Relaxed surfaces of Ta2NbRu (Fm-3m)

Miller indices refer to the conventional cell with roughly a = 6.4 Å. A slab's termination, or an adsorbate's site, needn't be the most stable one. Unless it was free, the lattice is the bulk crystal's, which may come from another functional.

A (110) slab with Nb6Ru2 beyond the crystal's formula (10 Nb, 6 Ru and 8 Ta atoms), relaxed in r2SCAN:
24
Lattice="4.5425 0 0 0 6.424 0 0 0 26.2562" pbc="T T F"
Nb 0 0 7.363
Nb 2.271 1.627 7.529
Nb 2.271 4.797 7.529
Ru 0 3.212 7.635
Ru 2.271 0 9.678
Ta 0 1.59 9.727
Nb 2.271 3.212 9.716
Ta 0 4.834 9.727
Nb 0 0 11.983
Ta 2.271 1.613 12.011
Ru 0 3.212 11.985
Ta 2.271 4.811 12.011
Ta 0 1.599 14.245
Ta 0 4.825 14.245
Ru 2.271 0 14.271
Nb 2.271 3.212 14.273
Nb 0 0 16.54
Ta 2.271 1.622 16.529
Ta 2.271 4.802 16.529
Ru 0 3.212 16.578
Ru 2.271 0 18.621
Nb 0 1.585 18.727
Nb 0 4.839 18.727
Nb 2.271 3.212 18.893

A (110) slab with Nb9Ru3 beyond the crystal's formula (16 Nb, 10 Ru and 14 Ta atoms), relaxed in r2SCAN:
40
Lattice="6.424 0 0 0 9.0849 0 0 0 23.9849" pbc="T T F"
Nb 6.411 0.011 7.359
Nb 6.411 4.532 7.359
Nb 1.611 2.271 7.521
Nb 4.791 2.271 7.523
Ta 1.624 6.814 7.547
Nb 4.79 6.814 7.52
Ru 3.188 4.566 7.634
Ru 3.188 9.061 7.634
Ta 4.83 0 9.724
Nb 3.209 2.271 9.709
Ru 6.421 2.271 9.682
Ta 1.59 4.546 9.723
Ta 4.83 4.542 9.724
Ru 0.006 6.814 9.681
Nb 3.219 6.814 9.731
Ta 1.59 9.081 9.723
Nb 0 0 11.992
Ru 3.212 0 11.992
Ta 1.614 2.271 11.986
Ta 4.805 2.271 11.986
Nb 0 4.542 11.992
Ru 3.212 4.542 11.992
Ta 1.619 6.814 11.999
Ta 4.81 6.814 11.999
Ta 1.594 0 14.261
Ta 4.834 0.004 14.262
Nb 3.205 2.271 14.254
Ru 6.418 2.271 14.303
Ta 1.594 4.543 14.261
Ta 4.834 4.539 14.262
Ru 0.003 6.814 14.303
Nb 3.215 6.814 14.276
Ru 3.236 0.024 16.351
Ta 4.8 2.271 16.438
Ru 3.236 4.519 16.351
Nb 1.634 2.271 16.465
Nb 1.633 6.814 16.462
Nb 4.813 6.814 16.464
Nb 0.013 4.553 16.626
Nb 0.013 9.074 16.626

A (110) slab with Nb3Ru beyond the crystal's formula (8 Nb, 6 Ru and 10 Ta atoms), relaxed in r2SCAN:
24
Lattice="4.5425 0 0 0 6.424 0 0 0 26.2562" pbc="T T F"
Nb 0 6.399 7.348
Ta 2.271 1.618 7.546
Nb 2.271 4.782 7.524
Ru 0 3.169 7.626
Ru 2.271 0.004 9.674
Ta 0 1.588 9.721
Nb 2.271 3.218 9.724
Ta 0 4.829 9.723
Nb 0 0 11.98
Ta 2.271 1.615 12.012
Ru 0 3.213 11.987
Ta 2.271 4.814 12.014
Ta 0 1.597 14.244
Ta 0 4.822 14.243
Nb 2.271 3.212 14.277
Ru 2.271 6.423 14.269
Ta 2.271 1.624 16.535
Ta 2.271 4.807 16.533
Nb 0 6.418 16.533
Ru 0 3.208 16.583
Ru 2.271 0.043 18.63
Ta 0 1.594 18.71
Nb 0 4.854 18.732
Nb 2.271 3.237 18.908

A (110) slab with Nb4Ta4 beyond the crystal's formula (8 Nb, 4 Ru and 12 Ta atoms), relaxed in r2SCAN:
24
Lattice="4.5425 0 0 0 6.424 0 0 0 26.2562" pbc="T T F"
Nb 0 0 7.38
Nb 0 3.212 7.38
Ta 2.271 1.586 7.507
Ta 2.271 4.839 7.507
Ru 2.271 0 9.699
Ta 0 1.594 9.735
Nb 2.271 3.212 9.713
Ta 0 4.83 9.735
Nb 0 0 11.978
Ta 2.271 1.612 12.012
Ru 0 3.212 11.991
Ta 2.271 4.812 12.012
Ta 0 1.6 14.244
Ta 0 4.824 14.244
Ru 2.271 0 14.266
Nb 2.271 3.212 14.278
Nb 0 0 16.543
Ta 2.271 1.618 16.521
Ta 2.271 4.806 16.521
Ru 0 3.212 16.557
Ta 0 1.626 18.75
Ta 0 4.798 18.75
Nb 2.271 0 18.876
Nb 2.271 3.212 18.876

A (110) slab with Nb4Ta4 beyond the crystal's formula (12 Nb, 8 Ru and 20 Ta atoms), relaxed in r2SCAN:
40
Lattice="6.424 0 0 0 9.0849 0 0 0 23.9849" pbc="T T F"
Nb 0 0 7.336
Nb 0 4.542 7.349
Nb 3.212 0 7.369
Ta 1.618 2.332 7.524
Ta 4.806 2.332 7.524
Ta 1.618 6.753 7.524
Ta 4.806 6.753 7.524
Ru 3.212 4.542 7.611
Ta 1.585 0 9.71
Ta 4.839 0 9.71
Ru 0 2.281 9.687
Nb 3.212 2.253 9.717
Ta 1.592 4.542 9.746
Ta 4.832 4.542 9.746
Ru 0 6.804 9.687
Nb 3.212 6.832 9.717
Nb 0 0 11.992
Ru 3.212 0 11.992
Ta 1.614 2.262 11.992
Ta 4.81 2.262 11.992
Nb 0 4.542 11.992
Ru 3.212 4.542 11.992
Ta 1.614 6.823 11.992
Ta 4.81 6.823 11.992
Ta 1.592 4.542 14.239
Ta 4.832 4.542 14.239
Ta 1.585 0 14.275
Ta 4.839 0 14.275
Ru 0 2.281 14.298
Nb 3.212 2.253 14.268
Ru 0 6.804 14.298
Nb 3.212 6.832 14.268
Ru 3.212 4.542 16.374
Ta 1.618 2.332 16.461
Ta 4.806 2.332 16.461
Ta 1.618 6.753 16.461
Ta 4.806 6.753 16.461
Nb 0 0 16.649
Nb 3.212 0 16.616
Nb 0 4.542 16.636

A (110) slab with Nb3Ru beyond the crystal's formula (12 Nb, 10 Ru and 18 Ta atoms), relaxed in r2SCAN:
40
Lattice="6.424 0 0 0 9.0849 0 0 0 23.9849" pbc="T T F"
Nb 6.411 0.007 7.339
Nb 6.411 4.535 7.339
Ta 1.622 2.271 7.541
Nb 4.796 2.271 7.515
Ta 1.622 6.814 7.54
Ta 4.781 6.814 7.541
Ru 3.19 4.563 7.625
Ru 3.19 9.064 7.625
Ta 1.59 0 9.72
Ru 0.007 2.271 9.676
Nb 3.22 2.271 9.716
Ta 1.59 4.542 9.72
Ta 4.83 4.546 9.72
Nb 3.209 6.814 9.736
Ru 6.421 6.814 9.676
Ta 4.83 9.081 9.72
Nb 0 0 11.992
Ru 3.212 0 11.992
Ta 1.619 2.271 11.987
Ta 4.811 2.271 11.986
Nb 0 4.542 11.992
Ru 3.212 4.542 11.992
Ta 1.613 6.814 11.999
Ta 4.805 6.814 11.998
Nb 3.215 2.271 14.249
Ta 1.594 0.004 14.265
Ta 4.834 0 14.264
Ru 0.003 2.271 14.309
Ta 1.594 4.539 14.265
Ta 4.834 4.543 14.264
Nb 3.204 6.814 14.269
Ru 6.417 6.814 14.309
Ru 3.234 0.021 16.36
Ta 1.643 2.271 16.444
Ta 4.802 2.271 16.445
Ru 3.234 4.522 16.36
Ta 4.802 6.814 16.444
Nb 1.628 6.814 16.47
Nb 0.013 4.55 16.646
Nb 0.013 9.078 16.646

A (110) slab (6 Nb, 6 Ru and 12 Ta atoms), relaxed in r2SCAN:
24
Lattice="4.5425 0 0 0 6.424 0 0 0 26.2562" pbc="T T F"
Nb 0 0 7.331
Ta 2.271 1.636 7.541
Ta 2.271 4.788 7.541
Ru 0 3.212 7.618
Ru 2.271 0 9.668
Ta 0 1.592 9.718
Nb 2.271 3.212 9.731
Ta 0 4.832 9.718
Nb 0 0 11.975
Ta 2.271 1.612 12.014
Ru 0 3.212 11.99
Ta 2.271 4.812 12.014
Ta 0 1.6 14.242
Ta 0 4.824 14.242
Ru 2.271 0 14.266
Nb 2.271 3.212 14.281
Nb 0 0 16.525
Ta 2.271 1.62 16.538
Ta 2.271 4.804 16.538
Ru 0 3.212 16.588
Ru 2.271 0 18.638
Ta 0 1.576 18.715
Ta 0 4.848 18.715
Nb 2.271 3.212 18.925

A (110) slab with Nb2Ta6 beyond the crystal's formula (10 Nb, 8 Ru and 22 Ta atoms), relaxed in r2SCAN:
40
Lattice="7.8678 0 0 2.6226 7.4178 0 0 0 23.9849" pbc="T T F"
Nb 5.287 3.738 7.341
Nb 10.449 7.388 7.341
Ta 7.868 5.563 7.403
Ta 5.198 0.969 7.516
Ta 7.915 2.74 7.516
Ta 2.646 4.578 7.516
Ta 5.221 6.549 7.516
Ru 2.623 1.854 7.612
Ta 1.3 0.919 9.731
Ru 6.556 1.854 9.69
Ta 3.946 2.79 9.731
Nb 9.17 3.722 9.717
Ta 6.538 4.623 9.73
Ru 3.934 5.563 9.69
Ta 9.197 6.504 9.73
Nb 6.566 7.405 9.717
Nb -0.001 -0.001 11.992
Ta 5.234 0.929 11.992
Ru 2.623 1.854 11.992
Ta 7.879 2.78 11.992
Nb 5.246 3.709 11.992
Ta 2.62 4.625 11.992
Ru 7.868 5.563 11.992
Ta 5.247 6.502 11.992
Ta 1.3 0.919 14.254
Ru 6.556 1.854 14.295
Ta 3.946 2.79 14.254
Nb 9.17 3.722 14.268
Ta 6.538 4.623 14.255
Ru 3.934 5.563 14.295
Ta 9.197 6.504 14.255
Nb 6.566 7.405 14.268
Ru 2.623 1.854 16.373
Ta 5.198 0.969 16.469
Ta 7.915 2.74 16.469
Ta 2.646 4.578 16.469
Ta 5.221 6.549 16.469
Nb 5.287 3.738 16.644
Ta 7.868 5.563 16.582
Nb 10.449 7.388 16.644

A (110) slab with Nb2Ta6 beyond the crystal's formula (6 Nb, 4 Ru and 14 Ta atoms), relaxed in r2SCAN:
24
Lattice="4.5425 0 0 0 6.424 0 0 0 26.2562" pbc="T T F"
Nb 0 0 7.373
Ta 0 3.212 7.428
Ta 2.271 1.583 7.491
Ta 2.271 4.841 7.491
Ru 2.271 0 9.693
Ta 0 1.591 9.736
Nb 2.271 3.212 9.71
Ta 0 4.833 9.736
Nb 0 0 11.976
Ta 2.271 1.612 12.013
Ru 0 3.212 11.993
Ta 2.271 4.812 12.013
Ta 0 1.6 14.244
Ta 0 4.824 14.244
Ru 2.271 0 14.263
Nb 2.271 3.212 14.28
Nb 0 0 16.547
Ta 2.271 1.621 16.52
Ta 2.271 4.803 16.52
Ru 0 3.212 16.564
Ta 2.271 0 18.829
Ta 0 1.629 18.765
Ta 0 4.795 18.765
Nb 2.271 3.212 18.883

A (110) slab with Ru4Ta4 beyond the crystal's formula (8 Nb, 12 Ru and 20 Ta atoms), relaxed in r2SCAN:
40
Lattice="6.424 0 0 0 9.0849 0 0 0 23.9849" pbc="T T F"
Nb 0 4.542 7.32
Ta 1.62 2.247 7.537
Ta 4.804 2.247 7.537
Ta 1.62 6.838 7.537
Ta 4.804 6.838 7.537
Ru 3.212 0 7.627
Ru 3.212 4.542 7.597
Ru 0 0 7.653
Ta 1.588 0 9.711
Ta 4.836 0 9.711
Ru 0 2.31 9.687
Nb 3.212 2.277 9.728
Ta 1.596 4.542 9.709
Ta 4.828 4.542 9.709
Ru 0 6.775 9.687
Nb 3.212 6.807 9.728
Nb 0 0 11.992
Ru 3.212 0 11.992
Ta 1.612 2.268 11.992
Ta 4.812 2.268 11.992
Nb 0 4.542 11.992
Ru 3.212 4.542 11.992
Ta 1.612 6.817 11.992
Ta 4.812 6.817 11.992
Ta 1.588 0 14.274
Ta 4.836 0 14.274
Ru 0 2.31 14.298
Nb 3.212 2.277 14.257
Ta 1.596 4.542 14.276
Ta 4.828 4.542 14.276
Ru 0 6.775 14.298
Nb 3.212 6.807 14.257
Ru 0 0 16.332
Ru 3.212 0 16.358
Ta 1.62 2.247 16.448
Ta 4.804 2.247 16.448
Ru 3.212 4.542 16.388
Ta 1.62 6.838 16.448
Ta 4.804 6.838 16.448
Nb 0 4.542 16.665

A (110) slab with Ru2Ta6 beyond the crystal's formula (8 Nb, 10 Ru and 22 Ta atoms), relaxed in r2SCAN:
40
Lattice="4.5425 0 0 0 12.848 0 0 0 23.9849" pbc="T T F"
Nb 0 0 7.33
Ta 0 6.424 7.358
Ta 2.271 1.636 7.536
Ta 2.271 4.799 7.527
Ta 2.271 8.049 7.527
Ta 2.271 11.212 7.536
Ru 0 3.225 7.619
Ru 0 9.623 7.619
Ru 2.271 0 9.669
Ta 0 1.592 9.717
Nb 2.271 3.211 9.729
Ta 0 4.831 9.725
Ru 2.271 6.424 9.676
Ta 0 8.017 9.725
Nb 2.271 9.637 9.729
Ta 0 11.256 9.717
Nb 0 0 11.988
Ta 2.271 1.618 11.989
Ru 0 3.212 11.992
Ta 2.271 4.806 11.996
Nb 0 6.424 11.997
Ta 2.271 8.042 11.996
Ru 0 9.636 11.992
Ta 2.271 11.23 11.989
Ru 2.271 0 14.309
Ta 0 1.593 14.26
Nb 2.271 3.213 14.256
Ta 0 4.832 14.268
Ru 2.271 6.424 14.315
Ta 0 8.016 14.268
Nb 2.271 9.635 14.256
Ta 0 11.255 14.26
Ru 0 3.199 16.365
Ta 2.271 4.788 16.449
Ta 2.271 8.06 16.449
Ru 0 9.649 16.365
Ta 2.271 1.625 16.458
Ta 2.271 11.223 16.458
Ta 0 0 16.627
Nb 0 6.424 16.655

A (110) slab with Ru4Ta4 beyond the crystal's formula (4 Nb, 8 Ru and 12 Ta atoms), relaxed in r2SCAN:
24
Lattice="4.5425 0 0 0 6.424 0 0 0 26.2562" pbc="T T F"
Ta 2.271 1.61 7.541
Ta 2.271 4.814 7.541
Ru 0 0 7.63
Ru 0 3.212 7.617
Ru 2.271 0 9.693
Ta 0 1.588 9.697
Nb 2.271 3.212 9.721
Ta 0 4.836 9.697
Nb 0 0 11.968
Ta 2.271 1.607 12.013
Ru 0 3.212 11.988
Ta 2.271 4.817 12.013
Ta 0 1.605 14.243
Ta 0 4.819 14.243
Ru 2.271 0 14.269
Nb 2.271 3.212 14.288
Nb 0 0 16.535
Ta 2.271 1.624 16.559
Ru 0 3.212 16.564
Ta 2.271 4.8 16.559
Ru 2.271 0 18.639
Ru 2.271 3.212 18.626
Ta 0 1.602 18.715
Ta 0 4.822 18.715
